Relaxed point defects in LiTe2Al2As3In2 (I-4m2)

Each is one defect in a periodic cell, named by the atoms that it adds and removes. Nearby atoms may have rearranged, and its site needn't be the most stable one. Unless it was free, the lattice is the bulk crystal's, which may come from another functional.

One Te vacancy (Al18As27In18Li9Te17), relaxed in r2SCAN+rVV10:
89
Lattice="12.6303 0 0 0 12.6303 0 -18.9454 -18.9454 15.4499" pbc="T T T"
Li 4.208 0.058 0.023
Li 8.423 0.058 0.023
Li 4.208 4.152 0.023
Li 8.423 4.152 0.023
Li 0 8.42 0.017
Te 0 -2.018 1.667
Te 0 6.228 1.667
Te 4.202 6.308 1.684
Te 8.428 6.308 1.684
Te 4.202 10.533 1.684
Te 8.428 10.533 1.684
Te 3.998 2.105 1.767
Te 8.633 2.105 1.767
Al 6.315 -2.107 3.249
Al -1.622 2.105 3.231
Al 1.622 2.105 3.231
Al 6.315 2.105 3.185
Al 6.315 6.317 3.249
Al -2.099 -2.087 3.269
Al 2.099 -2.087 3.269
Al -2.099 6.297 3.269
Al 2.099 6.297 3.269
As 6.315 0.015 4.543
As 6.315 4.195 4.543
As -2.088 -4.21 4.567
As 2.088 -4.21 4.567
As 6.315 -4.21 4.576
As -2.049 0.017 4.575
As 2.049 0.017 4.575
As -2.049 4.193 4.575
As 2.049 4.193 4.575
In -4.201 -4.21 6.141
In 4.201 -4.21 6.141
In -4.195 0.033 6.103
In 4.195 0.033 6.103
In -4.195 4.177 6.103
In 4.195 4.177 6.103
In 0 -4.21 6.164
In 0 -0.048 6.206
In 0 4.258 6.206
As -8.43 -6.337 7.67
As -4.201 -6.337 7.67
As -8.43 -2.083 7.67
As -4.201 -2.083 7.67
As -8.429 2.105 7.703
As -4.202 2.105 7.703
As 0 2.105 7.714
As 0 -6.286 7.755
As 0 -2.135 7.755
In -6.315 -10.525 9.247
In -6.315 -6.323 9.219
In -6.315 -2.097 9.219
In -10.531 -10.525 9.27
In -2.099 -10.525 9.27
In -10.504 -6.315 9.269
In -2.127 -6.315 9.269
In -10.504 -2.105 9.269
In -2.127 -2.105 9.269
As -10.519 -12.633 10.849
As -6.315 -12.637 10.822
As -2.111 -12.633 10.849
As -10.519 -8.417 10.849
As -6.315 -8.414 10.822
As -2.111 -8.417 10.849
As -10.517 -4.21 10.84
As -6.315 -4.21 10.798
As -2.113 -4.21 10.84
Al -8.411 -4.21 12.142
Al -4.219 -4.21 12.142
Al -12.63 -12.637 12.172
Al -8.409 -12.628 12.163
Al -4.221 -12.628 12.163
Al -12.63 -8.413 12.172
Al -8.409 -8.422 12.163
Al -4.221 -8.422 12.163
Al -12.63 -4.21 12.164
Te -16.836 -14.749 13.74
Te -12.63 -14.743 13.75
Te -8.424 -14.749 13.74
Te -16.851 -10.525 13.742
Te -12.63 -10.525 13.74
Te -8.41 -10.525 13.742
Te -16.836 -6.301 13.74
Te -12.63 -6.307 13.75
Te -8.424 -6.301 13.74
Li -6.315 -18.869 15.419
Li -6.315 -14.812 15.419
Li -14.739 -10.525 15.442
Li -10.522 -10.525 15.442
